Relaxed structures: amorphous SiO2/HfO2 with an oxide layer of 50% B and 50% Ga

Each slab has the added oxide between SiO2 below and HfO2 above. Learned potentials melted, quenched and relaxed it. DFT then relaxed only its middle, for up to 12 steps.

A slab (B4Ga4Hf24O108Si24), relaxed in r2SCAN:
164
Lattice="10.5 0 0 0 10.5 0 0 0 29" pbc="T T F"
O 7.549 8.555 5.421
O 9.002 6.321 5.602
O 10.416 8.448 5.558
O 5.518 10.246 5.765
O 6.22 2.295 5.953
Si 8.935 7.883 5.962
O 3.552 1.296 6.063
O 8.865 1.651 6.146
O 2.024 6.709 6.215
O 2.268 9.375 6.174
O 0.997 1.225 6.291
Si 5.123 1.172 6.443
O 8.237 4.099 6.412
O 0.493 4.634 6.361
Si 1.264 8.144 6.462
Si 6.49 9.203 6.5
Si 9.44 5.14 6.631
Si 2.34 0.419 6.697
Si 7.66 2.62 6.665
Si 10.136 1.412 7.116
Si 1.809 5.321 7.081
O 3.163 4.462 7.384
O 5.609 8.139 7.355
O 7.305 10.165 7.548
O 8.773 8.165 7.571
O 9.89 0.076 7.994
O 0.75 8.021 8.011
O 5.156 1.197 8.081
O 10.246 2.674 8.145
O 9.471 5.821 8.108
O 2.434 0.303 8.307
O 7.465 2.416 8.269
Si 8.641 9.618 8.273
O 1.423 5.681 8.634
O 5.323 3.706 8.781
Si 4.047 4.688 8.775
O 4.529 6.225 8.787
Si 0.167 6.698 8.807
Si 5.025 7.752 8.831
Si 6.013 2.256 8.978
O 3.753 8.69 9.248
Si 2.792 9.964 9.651
Si 10.315 2.665 9.764
O 6.234 7.978 9.871
O 8.544 9.391 9.883
O 1.39 2.548 10.167
O 3.326 4.326 10.175
O 10.272 7.038 10.298
O 1.376 9.622 10.349
O 9.559 1.377 10.352
O 9.776 4.065 10.439
O 6.24 1.797 10.51
O 3.631 0.342 10.729
Si 7.311 8.711 10.789
Ga 10.422 10.422 11.014
Si 2.345 3.467 11.107
O 6.71 9.913 11.626
O 8.051 7.594 11.67
Si 9.635 7.307 11.75
Si 6.447 0.989 11.918
O 1.403 4.504 11.934
Si 10.291 4.461 11.942
O 3.059 2.481 12.155
Si 3.531 0.92 12.257
O 10.356 8.658 12.292
O 9.796 5.9 12.567
O 7.736 1.532 12.748
O 10.348 0.687 12.755
O 5.078 1.026 12.778
O 9.738 3.306 12.901
O 2.516 0.026 13.157
Si 9.243 1.798 13.297
Hf 0.873 9.545 13.857
O 1.033 7.319 14.378
O 9.347 1.917 14.907
O 8.421 7.673 14.854
O 9.78 9.933 14.904
B 2.156 7.669 15.129
O 3.322 7.004 15.236
O 8.54 4.691 15.26
Hf 9.853 6.389 15.443
O 6.206 4.149 15.457
Ga 9.955 3.419 15.621
O 0.701 4.76 15.644
O 1.964 8.947 15.645
O 5.444 8.151 15.715
Si 8.856 8.951 15.771
B 7.458 4.251 15.978
B 4.403 7.39 16.023
O 5.633 1.988 16.304
B 5.514 3.316 16.348
O 9.996 8.11 16.652
O 7.795 9.563 16.83
O 7.613 3.831 17.302
O 4.933 3.942 17.448
O 9.677 5.869 17.418
O 4.433 6.986 17.387
O 10.19 3.049 17.463
O 2.372 0.039 17.596
O 2.236 3.211 17.584
O 7.103 6.586 17.749
O 1.757 6.829 17.672
Hf 6.155 8.401 17.666
Hf 1.15 8.832 17.71
O 10.353 10.468 17.685
Hf 1.026 4.942 17.826
O 5.244 10.227 17.794
Ga 6.142 1.311 17.899
Hf 1.141 1.566 18.137
Ga 6.316 5.031 18.322
O 7.781 1.424 18.727
Hf 8.908 10.172 19.031
Hf 8.862 3.293 19.05
Hf 3.648 3.37 19.087
Hf 8.763 6.727 19.054
Hf 3.411 6.859 19.133
Hf 3.713 10.326 19.116
O 7.715 8.566 19.18
O 2.478 5.035 19.325
O 2.474 8.67 19.295
O 5.058 1.721 19.423
O 10.255 8.449 19.406
O 10.319 4.857 19.529
O 4.98 8.405 19.512
O 2.537 1.596 19.564
O 10.205 1.618 19.605
O 7.749 4.936 19.572
O 4.967 5.132 19.585
O 3.859 3.287 21.197
O 9.111 3.29 21.187
O 3.86 6.784 21.197
O 9.111 6.783 21.187
O 3.864 10.284 21.195
O 9.114 10.283 21.187
O 1.139 3.279 21.389
O 6.386 3.283 21.392
O 1.139 6.779 21.391
O 6.388 6.782 21.393
O 1.141 10.279 21.386
O 6.389 10.282 21.388
Hf 0.029 1.528 21.671
Hf 5.276 1.531 21.681
Hf 0.025 5.029 21.674
Hf 5.274 5.033 21.682
Hf 0.028 8.528 21.672
Hf 5.277 8.532 21.68
Hf 2.609 3.278 22.781
Hf 7.863 3.282 22.775
Hf 2.611 6.778 22.781
Hf 7.865 6.78 22.776
Hf 2.611 10.278 22.778
Hf 7.865 10.28 22.773
O 9.159 1.534 23.141
O 9.157 5.034 23.148
O 9.159 8.53 23.143
O 1.464 1.527 23.202
O 3.907 1.532 23.152
O 6.719 1.531 23.202
O 1.463 5.026 23.204
O 3.904 5.033 23.155
O 6.717 5.032 23.205
O 1.464 8.53 23.203
O 3.906 8.531 23.152
O 6.718 8.533 23.203

A slab (B4Ga4Hf24O108Si24), relaxed in r2SCAN:
164
Lattice="10.5 0 0 0 10.5 0 0 0 29" pbc="T T F"
O 5.884 4.93 5.427
O 6.747 2.186 5.513
O 7.482 9.965 5.579
O 4.007 6.961 5.712
O 6.456 7.503 5.725
O 4.28 2.982 5.876
O 2.08 8.963 5.92
O 2.395 1.121 5.995
O 1.597 6.34 6.049
Si 5.82 3.424 6.083
O 1.711 3.65 6.079
Si 5.43 6.338 6.155
Si 7.099 0.85 6.38
Si 2.645 7.499 6.401
O 8.898 7.745 6.438
Si 7.484 8.54 6.391
Si 2.865 2.581 6.516
O 9.919 5.189 6.498
Si 1.023 4.974 6.69
Si 1.762 10.338 6.75
O 0.201 0.15 7.079
O 5.765 0.5 7.279
Si 9.241 6.435 7.328
O 8.332 1.097 7.399
O 6.34 3.605 7.624
O 5.428 6.012 7.77
O 7.07 8.876 7.939
O 7.943 5.783 8.019
O 2.886 7.628 8.006
O 3.097 2.569 8.115
Si 9.657 0.679 8.21
O 2.472 10.2 8.194
O 1.308 4.886 8.292
Si 6.574 5.019 8.406
O 10.321 6.966 8.449
Si 6.027 9.979 8.53
Si 3.154 8.936 8.928
O 10.076 2.051 9.004
O 4.735 9.194 9.058
O 9.514 9.955 9.276
Si 0.573 5.851 9.368
Si 3.148 2.615 9.71
O 6.556 0.314 9.841
O 6.565 4.607 9.942
O 9.904 4.989 10.09
O 3.653 1.213 10.305
O 1.663 2.888 10.322
O 3.971 3.806 10.416
O 2.549 8.944 10.432
Si 0.262 2.173 10.463
O 1.551 6.403 10.508
O 0.599 0.577 10.934
Si 9.735 10.016 10.879
Ga 2.549 0.098 11.116
O 6.558 6.695 11.323
Si 6.932 0.058 11.409
O 8.534 0.38 11.511
Si 6.7 5.092 11.47
O 9.962 2.917 11.633
Si 9.703 4.535 11.625
O 9.692 8.555 11.605
O 6.63 8.996 11.654
Si 3.958 4.069 12.027
O 8.164 4.698 12.027
Si 1.666 6.189 12.125
B 6.595 7.747 12.173
O 5.511 4.429 12.367
O 2.988 5.294 12.402
O 0.295 5.336 12.536
O 6.31 0.92 12.632
O 3.399 2.772 12.848
O 1.834 7.549 12.937
O 2.827 0.162 12.978
B 9.858 8.786 12.991
O 0.117 9.906 13.237
O 6.543 7.574 13.516
Ga 1.772 9.223 13.591
Si 3.047 1.603 13.921
O 9.39 8.043 14.012
O 7.417 5.448 14.377
B 6.976 6.712 14.49
Hf 6.294 1.139 14.604
O 1.68 1.765 14.746
O 4.368 1.385 14.823
O 7.454 2.619 15.209
O 1.547 8.992 15.379
O 6.691 9.905 15.428
O 4.483 8.423 15.602
Hf 8.223 4.337 15.799
O 6.868 7.234 15.753
Hf 9.993 8.429 15.912
O 2.235 6.118 15.952
Si 6.014 8.589 16.096
O 10.17 3.688 16.155
O 9.411 6.267 16.196
O 9.741 10.438 16.239
Hf 0.401 1.652 16.333
Hf 2.801 7.894 16.478
Hf 0.659 5.446 16.96
O 0.911 7.747 17.415
O 1.788 1.045 17.514
O 8.721 8.396 17.524
O 7.438 4.894 17.569
O 6.114 8.475 17.704
O 6.931 0.887 17.859
O 1.819 4.212 17.866
Ga 8.334 6.595 18.017
Hf 8.615 10.38 18.194
O 9.867 1.595 18.279
O 3.5 8.411 18.377
O 4.654 3.549 18.763
O 9.983 6.182 18.829
B 3.502 9.507 19.223
Hf 0.991 1.045 19.329
Hf 3.004 4.485 19.343
Hf 6.257 4.483 19.29
O 10.302 9.716 19.344
O 4.7 6.027 19.368
Hf 0.562 7.754 19.426
Hf 5.53 7.857 19.446
Ga 6.29 0.941 19.568
O 7.232 6.533 19.633
O 4.723 9.921 19.654
O 2.299 9.87 19.79
O 2.149 2.701 19.94
O 7.087 2.754 19.904
O 2.04 6.379 19.856
O 7.45 9.892 19.893
O 0.842 1.067 21.504
O 6.093 1.064 21.506
O 0.838 4.554 21.514
O 6.089 4.554 21.508
O 0.84 8.053 21.504
O 6.091 8.054 21.502
O 3.366 1.057 21.695
O 8.616 1.06 21.702
O 3.363 4.553 21.708
O 8.614 4.557 21.711
O 3.362 8.051 21.692
O 8.613 8.059 21.699
Hf 2.246 2.804 21.994
Hf 7.498 2.808 21.996
Hf 2.246 6.301 21.993
Hf 7.498 6.307 21.991
Hf 2.251 9.805 21.981
Hf 7.501 9.809 21.989
Hf 4.832 1.054 23.085
Hf 10.086 1.058 23.089
Hf 4.834 4.552 23.091
Hf 10.082 4.556 23.097
Hf 4.831 8.052 23.081
Hf 10.082 8.057 23.086
O 0.874 9.809 23.448
O 0.874 2.804 23.468
O 3.683 2.8 23.52
O 6.122 2.806 23.465
O 8.934 2.807 23.525
O 0.873 6.309 23.465
O 3.684 6.307 23.517
O 6.122 6.306 23.457
O 8.932 6.312 23.519
O 3.683 9.802 23.506
O 6.122 9.805 23.453
O 8.935 9.808 23.517

A slab (B4Ga4Hf24O108Si24), relaxed in r2SCAN:
164
Lattice="10.5 0 0 0 10.5 0 0 0 29" pbc="T T F"
O 0.84 8.941 5.366
O 9.098 7.178 5.608
O 3.725 9.862 5.629
O 5.346 7.885 5.685
O 6.382 10.398 5.82
O 1.665 0.791 5.933
O 8.989 4.465 5.87
O 8.192 1.866 6.025
O 2.261 3.598 6.097
O 4.191 5.452 6.061
O 6.791 5.821 6.086
Si 9.937 8.491 6.145
Si 2.143 9.735 6.07
O 8.937 9.77 6.234
Si 5.168 9.394 6.253
Si 8.383 5.905 6.355
Si 7.77 0.373 6.533
Si 5.375 6.476 6.483
Si 1.586 2.216 6.695
Si 9.028 3.075 6.722
O 0.037 2.566 6.901
Si 2.922 4.879 6.889
O 1.899 6.135 7.128
O 2.336 8.826 7.431
O 10.449 7.977 7.599
Si 1.474 7.513 7.908
O 5.347 9.317 7.881
O 8.534 5.994 7.98
O 7.542 0.557 8.129
O 2.355 1.893 8.081
O 5.153 6.781 8.081
O 8.458 3.424 8.22
O 3.437 4.273 8.32
Si 5.214 8.133 8.996
Si 2.932 2.97 9.135
Si 8.52 4.809 9.09
O 1.89 7.211 9.419
O 9.763 0.479 9.558
Si 8.131 0.559 9.647
O 4.021 8.801 9.798
O 7.043 5.047 9.888
O 4.063 2.252 10.041
O 1.655 3.229 10.113
O 9.758 5 10.111
O 6.287 7.586 10.081
O 1.792 10.117 10.07
O 7.568 1.86 10.476
O 4.226 6.053 10.482
Si 5.964 6.065 10.639
O 7.742 9.752 10.585
Si 0.35 0.035 10.68
Si 2.74 6.678 10.703
Si 3.044 9.455 10.854
O 1.696 5.654 11.341
O 10.393 9.179 11.424
Si 0.113 5.302 11.481
Si 3.997 1.734 11.593
Si 1.298 2.749 11.638
O 3.711 0.124 11.726
O 0.548 1.301 11.671
O 2.711 8.052 11.704
Si 7.075 1.977 12.038
O 5.458 1.965 12.186
O 0.248 3.845 12.219
O 6.124 5.899 12.209
O 9.935 6.621 12.168
Si 7.624 9.63 12.21
O 2.77 2.518 12.33
O 6.208 9.005 12.619
O 7.686 0.64 12.736
Si 10.188 8.155 12.673
O 7.542 3.25 12.894
O 8.718 8.804 13.202
Ga 5.128 6.405 13.623
O 0.867 8.265 13.746
O 3.36 5.987 13.794
O 4.409 8.337 13.836
Ga 2.606 7.713 13.927
B 5.581 9.04 13.851
B 7.614 3.087 14.284
O 8.328 2.045 14.744
O 1.277 4.67 14.788
O 9.423 5.035 14.814
O 6.353 6.736 14.874
O 6.2 9.626 14.943
O 6.92 3.929 15.133
B 0.043 4.378 15.212
Ga 2.739 5.356 15.643
Hf 7.809 5.806 15.684
Hf 8.178 9.384 15.702
O 2.608 7.363 15.821
O 8.802 7.631 15.975
O 3.586 9.504 16.088
O 5.126 1.608 16.239
O 10.366 3.37 16.218
O 4.235 4.531 16.21
O 9.583 0.222 16.435
Ga 8.981 2.096 16.413
B 3.324 8.261 16.592
Hf 5.631 3.412 16.945
Hf 5.157 10.352 16.926
O 1.613 5.416 17.338
O 7.089 9.468 17.403
O 7.456 2.191 17.49
O 7.215 5.201 17.502
O 1.881 1.841 17.765
O 3.772 7.95 17.855
O 1.23 8.955 17.907
Hf 0.44 0.344 18.117
Hf 0.849 3.7 18.12
Hf 0.605 6.949 18.251
O 9.901 2.22 18.463
O 4.134 0.052 18.715
O 4.709 2.957 18.666
O 9.245 7.512 18.747
O 10.023 5.121 18.809
Hf 3.221 1.933 19.34
Hf 8.093 5.553 19.298
Hf 2.845 8.975 19.323
Hf 7.921 8.957 19.321
O 9.378 10.403 19.262
Hf 8.106 1.81 19.366
O 1.756 0.184 19.807
O 6.912 0.22 19.839
O 1.875 3.468 19.799
O 7.404 3.686 19.824
O 6.966 7.196 19.833
O 1.702 7.272 19.813
O 3.009 1.921 21.482
O 8.258 1.932 21.473
O 3.011 5.426 21.48
O 8.261 5.418 21.473
O 3.007 8.923 21.481
O 8.255 8.919 21.473
O 0.483 1.925 21.668
O 5.731 1.925 21.668
O 0.486 5.426 21.673
O 5.734 5.423 21.666
O 0.481 8.925 21.667
O 5.73 8.925 21.669
Hf 1.6 0.174 21.964
Hf 6.847 0.175 21.956
Hf 1.603 3.674 21.964
Hf 6.854 3.674 21.959
Hf 1.602 7.176 21.966
Hf 6.85 7.175 21.956
Hf 4.269 1.922 23.064
Hf 9.516 1.924 23.057
Hf 4.271 5.423 23.062
Hf 9.515 5.422 23.059
Hf 4.265 8.922 23.064
Hf 9.514 8.922 23.056
O 2.974 0.173 23.435
O 8.224 0.175 23.422
O 2.98 3.676 23.434
O 8.227 3.676 23.434
O 2.977 7.176 23.437
O 8.225 7.171 23.425
O 0.164 0.174 23.485
O 5.417 0.174 23.488
O 0.168 3.672 23.488
O 5.421 3.673 23.486
O 0.166 7.175 23.489
O 5.42 7.173 23.485

A slab (B4Ga4Hf24O108Si24), relaxed in r2SCAN:
164
Lattice="10.5 0 0 0 10.5 0 0 0 29" pbc="T T F"
O 9.739 0.756 5.344
O 1.187 9.284 5.474
O 9.006 8.667 5.672
O 8.738 3.546 5.771
O 8.251 6.157 5.756
Si 10.173 9.781 5.93
O 2.245 6.961 6.131
O 3.973 8.956 6.073
O 6.047 0.08 6.189
Si 9.345 2.083 6.255
O 5.645 2.652 6.281
O 3.972 4.904 6.28
O 6.487 8.022 6.342
Si 2.411 8.58 6.346
Si 8.047 7.609 6.469
Si 8.325 4.835 6.693
Si 5.438 9.182 6.749
O 3.032 2.526 6.799
O 0.265 2.458 6.921
Si 4.377 3.445 6.912
Si 6.451 1.424 6.993
O 8.058 1.578 7.115
Si 2.793 5.747 7.059
O 1.712 4.614 7.531
O 6.914 4.845 7.539
Si 1.647 2.975 7.553
O 10.213 9.863 7.551
O 9.506 5.06 7.805
O 2.159 9.079 7.882
O 8.411 7.379 8.078
O 3.34 6.514 8.372
O 5.422 9.258 8.392
O 5.941 1.275 8.526
O 4.755 3.789 8.473
O 0.404 7.352 8.475
Si 0.667 8.96 8.495
Si 9.608 6.411 8.704
Si 6.05 4.673 8.921
O 1.731 2.239 8.982
Si 5.141 0.092 9.296
O 3.522 0.229 9.383
O 5.472 6.052 9.635
Si 3.967 6.692 9.836
O 7.002 3.98 10.014
O 1.159 9.438 10.012
O 3.699 8.242 10.203
O 9.612 6.05 10.264
Si 2.785 9.589 10.319
O 10.372 3.507 10.428
Si 1.243 2.625 10.459
O 5.586 0.059 10.863
O 2.463 3.534 10.939
O 3.193 5.978 11.063
Si 9.992 4.841 11.29
O 1.05 1.408 11.502
Si 7.272 3.73 11.586
O 7.615 2.143 11.722
O 3.136 10.116 11.834
Si 2.448 4.824 11.884
Si 4.566 0.339 12.13
O 8.585 4.578 12.067
O 0.854 5.19 12.157
O 9.421 0.081 12.423
O 4.368 1.927 12.362
O 5.947 4.049 12.457
Si 0.238 1.032 12.844
Si 8.43 1.331 12.836
O 3.377 4.358 13.139
Si 4.65 3.321 13.169
O 9.705 2.233 13.351
O 5.279 10.145 13.421
O 7.283 0.819 13.908
B 6.504 10.092 13.997
O 1.19 0.622 14.069
O 6.964 9.011 14.614
O 4.977 2.952 14.693
O 1.338 7.44 14.859
O 3.65 7.791 15.013
Ga 6.412 2.08 15.282
B 2.578 6.969 15.262
B 0.993 0.71 15.446
O 7.796 3.224 15.356
O 10.234 0.615 15.989
O 2.671 5.851 16.049
Ga 7.622 8.36 16.153
O 2.088 0.795 16.254
Ga 0.563 8.014 16.318
O 6.368 0.679 16.362
B 8.122 3.973 16.399
Ga 4.725 7.962 16.388
O 9.171 4.818 16.464
O 6.343 7.075 16.457
O 9.382 8.572 16.484
O 7.308 3.911 17.619
O 0.757 6.75 17.743
O 1.062 9.253 17.727
O 4.434 9.342 17.723
Hf 9.568 10.471 17.744
O 4.3 6.816 17.866
O 7.537 9.25 17.883
O 4.308 1.397 18.02
O 0.991 4.184 17.99
O 4.36 4.301 17.968
Hf 2.647 5.484 17.994
Hf 2.53 0.37 18.13
Hf 6.077 0.334 18.25
Hf 9.788 5.443 18.233
Hf 6.038 5.654 18.156
O 7.963 6.378 18.273
O 8.179 1.298 18.441
O 0.504 1.192 18.578
Hf 4.315 2.9 19.43
Hf 7.65 2.95 19.445
Hf 0.98 2.908 19.505
Hf 7.905 7.996 19.513
Hf 0.876 8.098 19.475
Hf 4.309 8.166 19.482
O 2.557 6.946 19.572
O 2.62 1.761 19.691
O 6.046 1.796 19.737
O 6.027 7.016 19.674
O 9.586 9.453 19.725
O 9.526 3.962 19.759
O 9.749 6.899 19.818
O 2.62 4.252 19.936
O 6.135 4.343 19.892
O 2.609 9.517 19.863
O 6.007 9.525 19.945
O 0.816 3.119 21.571
O 4.341 3.12 21.574
O 7.829 3.117 21.577
O 0.831 8.37 21.569
O 4.351 8.371 21.567
O 7.841 8.368 21.572
O 0.832 0.397 21.762
O 4.337 0.399 21.76
O 7.835 0.399 21.769
O 0.833 5.645 21.769
O 4.339 5.646 21.77
O 7.835 5.648 21.775
Hf 2.585 9.788 22.047
Hf 2.584 4.539 22.054
Hf 6.087 4.533 22.063
Hf 9.581 4.533 22.06
Hf 6.087 9.784 22.051
Hf 9.583 9.783 22.053
Hf 0.828 1.871 23.154
Hf 4.333 1.869 23.155
Hf 7.831 1.87 23.162
Hf 0.837 7.122 23.155
Hf 4.342 7.124 23.155
Hf 7.839 7.124 23.162
O 2.575 3.169 23.521
O 6.081 3.167 23.54
O 9.574 3.167 23.538
O 2.592 8.422 23.518
O 6.092 8.421 23.53
O 9.588 8.42 23.532
O 2.582 0.729 23.572
O 6.079 0.724 23.578
O 9.584 0.724 23.58
O 2.588 5.982 23.578
O 6.086 5.979 23.586
O 9.59 5.977 23.584

A slab (B4Ga4Hf24O108Si24), relaxed in r2SCAN:
164
Lattice="10.5 0 0 0 10.5 0 0 0 29" pbc="T T F"
O 8.508 2.124 5.523
O 8 7.351 5.534
O 0.157 7.94 5.49
O 2.84 7.321 5.573
O 0.565 1.267 5.677
O 5.411 6.386 5.738
O 2.162 9.77 5.687
O 5.884 2.443 5.762
O 3.276 1.653 5.894
O 7.429 4.682 5.891
O 9.048 9.944 5.889
Si 1.643 8.293 6.07
Si 9.2 8.319 6.14
Si 9.534 1 6.156
Si 7.337 3.072 6.196
Si 6.974 6.236 6.209
Si 1.981 0.748 6.303
Si 3.934 6.487 6.432
Si 4.66 1.943 6.712
O 3.195 5.057 6.657
O 4.979 0.571 7.528
O 9.196 7.953 7.743
O 1.437 8.235 7.667
O 9.583 1.3 7.759
O 7.467 2.858 7.804
O 4.41 3.12 7.801
O 7.012 6.582 7.811
O 1.915 0.639 7.948
Si 3.121 4.091 7.945
O 4.149 7.168 7.874
O 1.792 3.168 8.077
O 7.395 0.229 8.374
Si 8.22 1.629 8.562
Si 5.835 0.018 8.781
Si 8.152 7.243 8.771
Si 1.863 1.843 9.04
O 5.533 8.979 9.122
Si 1.505 8.348 9.231
O 3.22 4.906 9.329
Si 4.355 7.897 9.282
O 8.708 6.024 9.679
O 3.021 8.719 9.678
O 1.121 6.905 9.861
O 5.654 0.991 10.04
O 0.551 1.8 9.959
O 7.993 8.437 9.956
O 0.536 9.424 9.967
O 3.015 1.507 10.111
O 8.465 1.878 10.126
O 4.655 6.786 10.422
O 9.918 3.961 10.62
Si 3.781 5.438 10.743
Si 9.845 2.377 10.839
Si 9.145 5.292 11.053
O 4.697 4.312 11.411
Si 1.184 6.681 11.476
Si 7.998 8.962 11.494
Si 5.709 0.685 11.617
Si 0.623 9.524 11.584
Si 2.95 1.021 11.679
O 2.524 5.81 11.737
O 10.265 6.079 11.937
O 6.967 10.175 11.858
O 4.242 0.051 11.966
O 7.886 5.011 12.012
O 1.589 0.217 12.055
O 9.496 9.701 12.058
O 1.234 8.152 12.182
O 9.926 1.917 12.359
O 5.778 2.096 12.403
O 7.745 7.713 12.425
O 3.172 2.409 12.477
Si 4.583 3.213 12.609
B 7.565 4.575 13.27
Ga 9.312 0.701 13.508
O 7.897 3.316 13.621
O 4.698 3.998 13.975
O 6.914 5.418 14.149
Ga 7.429 7.146 14.075
O 7.948 1.163 14.576
O 1.847 1.779 14.698
B 7.601 2.477 14.679
O 0.033 0.127 14.858
B 0.746 1.298 15.296
O 7.598 8.26 15.374
O 0.701 7.742 15.748
O 7.022 2.972 15.817
Hf 5.241 4.518 15.834
Hf 2.105 3.351 16.006
O 0.448 4.782 16.076
O 3.074 5.227 16.184
O 0.254 2.071 16.314
O 4.091 2.83 16.252
O 8.787 5.903 16.31
Ga 0.015 9.279 16.35
O 5.686 6.385 16.542
B 9.646 4.897 16.581
Hf 1.545 6.505 16.951
Hf 7.617 7.415 17.201
O 9.238 3.922 17.547
O 9.099 8.814 17.533
O 0.92 10.235 17.623
O 2.771 7.975 17.705
O 5.857 3.858 17.756
Ga 4.529 7.393 17.778
O 5.941 8.614 17.825
Hf 7.573 2.554 17.894
O 2.221 2.771 17.901
Hf 4.251 2.323 18.242
O 6.136 1.24 18.395
O 8.97 1.175 18.41
O 0.284 6.08 18.444
Hf 0.412 1.976 18.454
O 3.739 0.49 18.794
O 7.651 6.102 18.923
O 4.502 6.179 19.091
Hf 2.256 9.616 19.24
Hf 9.54 9.842 19.327
Hf 5.72 9.93 19.34
Hf 9.441 5.002 19.395
Hf 5.897 4.98 19.468
O 7.681 3.527 19.699
O 0.761 0.658 19.826
O 4.421 3.422 19.833
O 0.226 3.457 19.762
O 0.564 8.589 19.83
O 7.628 9.189 19.8
O 4.123 8.784 19.864
O 2.375 4.697 21.477
O 5.873 4.703 21.474
O 9.374 4.697 21.472
O 2.376 9.945 21.476
O 9.371 9.948 21.473
O 5.874 9.952 21.472
O 2.373 2.168 21.669
O 5.873 2.175 21.667
O 9.374 2.171 21.669
O 2.373 7.418 21.67
O 5.873 7.425 21.673
O 9.374 7.42 21.663
Hf 0.625 3.285 21.958
Hf 4.123 3.288 21.958
Hf 7.624 3.289 21.955
Hf 0.624 8.534 21.955
Hf 4.122 8.537 21.96
Hf 7.624 8.539 21.956
Hf 2.373 0.698 23.06
Hf 5.873 0.702 23.057
Hf 9.372 0.7 23.058
Hf 2.373 5.948 23.062
Hf 5.873 5.952 23.061
Hf 9.373 5.951 23.055
O 0.623 4.655 23.429
O 4.124 4.656 23.433
O 7.624 4.657 23.429
O 0.622 9.904 23.427
O 4.125 9.906 23.433
O 7.623 9.907 23.431
O 0.623 1.846 23.487
O 4.122 1.848 23.484
O 7.622 1.849 23.482
O 0.62 7.097 23.484
O 4.121 7.098 23.488
O 7.626 7.099 23.483

A slab (B4Ga4Hf24O108Si24), relaxed in r2SCAN:
164
Lattice="10.5 0 0 0 10.5 0 0 0 29" pbc="T T F"
O 2.934 7.616 5.265
O 2.021 5.082 5.418
O 2.283 10.496 5.633
O 10.009 3.853 5.784
O 4.697 5.555 5.823
Si 3.159 6.142 5.949
O 1.854 2.555 6.038
O 7.084 4.106 6.039
Si 2.674 8.983 6.147
Si 1.091 3.98 6.217
O 6.705 0.15 6.397
Si 2.622 1.268 6.617
O 4.266 1.364 6.605
Si 8.585 3.684 6.63
O 9.384 10.019 6.594
Si 6.032 5.204 6.713
O 4.204 9.258 6.724
Si 5.177 0.056 7.004
O 8.49 2.088 6.974
O 6.965 6.523 6.966
O 1.292 8.655 6.978
Si 8.154 0.487 7.125
O 9.471 7.399 7.197
Si 10.236 8.835 7.39
O 2.877 6.383 7.536
O 1.141 4.42 7.783
O 8.774 4.814 7.811
Si 8.352 6.4 7.829
O 2.164 1.002 8.177
O 5.543 4.683 8.187
Si 2.068 5.465 8.599
O 5.476 10.496 8.567
O 8.065 0.122 8.703
O 10.206 9.215 8.97
O 3.207 4.735 9.446
O 1.073 6.322 9.454
O 8.487 6.708 9.454
Si 4.829 4.994 9.605
Si 2.492 1.017 9.809
Si 9.148 10.161 9.808
O 5.148 6.52 10.036
Si 5.452 0.129 10.153
O 4.015 0.826 10.341
O 2.203 2.541 10.264
O 7.816 3.416 10.293
Ga 10.108 6.831 10.342
O 3.053 8.152 10.398
O 9.381 1.139 10.489
O 1.649 10.367 10.614
O 5.48 9.109 10.738
O 6.653 1.036 10.812
O 4.776 3.927 10.847
Si 8.014 1.935 10.941
Si 4.558 7.781 10.88
O 8.52 9.298 10.993
Si 3.135 3.556 11.159
Si 1.857 8.866 11.276
O 0.469 8.078 11.375
Ga 8.285 4.422 11.712
O 10.009 5.235 11.661
O 2.08 4.672 11.773
O 4.484 7.331 12.447
O 8.392 2.482 12.481
O 3.348 2.729 12.526
O 8.375 7.427 12.62
Si 8.4 9.048 12.589
Si 0.759 4.867 12.663
O 2.486 8.938 12.813
O 6.917 9.553 13.05
O 4.662 0.61 13.126
O 7.628 5.245 13.13
B 8.164 6.429 13.541
O 9.502 9.833 13.458
Si 3.611 8.075 13.611
Si 4.089 2.023 13.72
O 0.306 3.629 13.704
O 1.143 6.064 13.702
Si 5.689 10.126 13.886
Ga 9.199 2.408 14.11
O 5.298 2.791 14.398
O 4.701 8.946 14.476
B 2.138 5.987 14.637
O 3.088 6.961 14.698
O 2.856 1.932 14.846
O 8.533 6.627 14.829
Ga 10.493 9.983 14.981
O 10.492 1.427 15.069
O 6.252 0.361 15.2
Hf 1.362 2.916 15.442
O 8.05 2.913 15.361
O 2.196 4.927 15.54
O 1.663 9.422 15.472
Hf 6.311 2.439 16.057
O 9.669 9.083 16.354
Hf 8.508 7.547 16.528
O 5.112 4.345 16.554
O 6.772 8.316 16.807
O 4.673 1.292 17.029
Hf 5.66 9.878 16.983
B 5.712 5.406 17.13
O 7.058 5.634 17.15
Hf 1.984 8.897 17.285
O 7.192 0.77 17.377
O 2.016 3.216 17.41
O 3.953 8.811 17.442
Hf 3.078 5.083 17.614
O 1.783 6.823 17.642
O 9.972 3.692 17.733
O 4.819 6.252 17.846
O 1.821 0.285 18.06
O 9.395 6.571 18.058
O 7.163 2.906 18.16
Hf 3.36 1.896 18.297
Hf 8.368 4.682 18.358
B 7.338 1.55 18.478
O 4.112 3.764 18.861
O 0.391 8.784 19.026
O 5.729 9.547 19.086
Hf 0.54 6.787 19.325
Hf 0.543 3.494 19.395
Hf 4.807 7.748 19.364
O 1.95 5.154 19.453
Hf 0.448 0.218 19.648
O 7.453 0.993 19.712
O 1.828 1.907 19.803
O 2.962 8.223 19.825
O 9.838 1.892 19.945
O 4.359 1.563 19.976
O 7.266 4.688 20.017
O 9.823 5.1 19.996
Hf 5.484 3.842 20.607
O 4.587 5.89 20.677
Hf 5.65 0.232 20.752
O 7.102 7.176 21.042
O 5.062 8.535 21.315
O 1.534 10.343 21.314
O 1.17 3.699 21.439
O 9.545 10.318 21.437
O 6.39 2.296 21.515
O 1.389 6.959 21.453
Hf 2.746 1.707 21.576
Hf 8.352 1.564 21.728
O 3.794 3.525 21.728
Hf 8.385 5.387 21.693
O 9.431 7.177 21.691
Hf 2.689 5.32 21.753
Hf 2.977 8.744 21.762
O 9.04 3.483 21.932
O 3.973 0.168 22
Hf 8.048 8.686 22.098
O 7.045 10.48 22.096
O 6.476 4.899 22.473
Hf 5.602 6.763 22.552
O 3.607 6.91 22.814
Hf 0.353 10.416 23.026
Hf 0.177 3.532 23.133
O 1.565 1.748 23.238
Hf 0.291 7.07 23.152
O 9.561 1.566 23.42
O 1.646 8.795 23.392
O 1.558 5.174 23.461
O 9.581 5.357 23.473
O 6.878 7.89 23.503
O 9.619 8.827 23.577
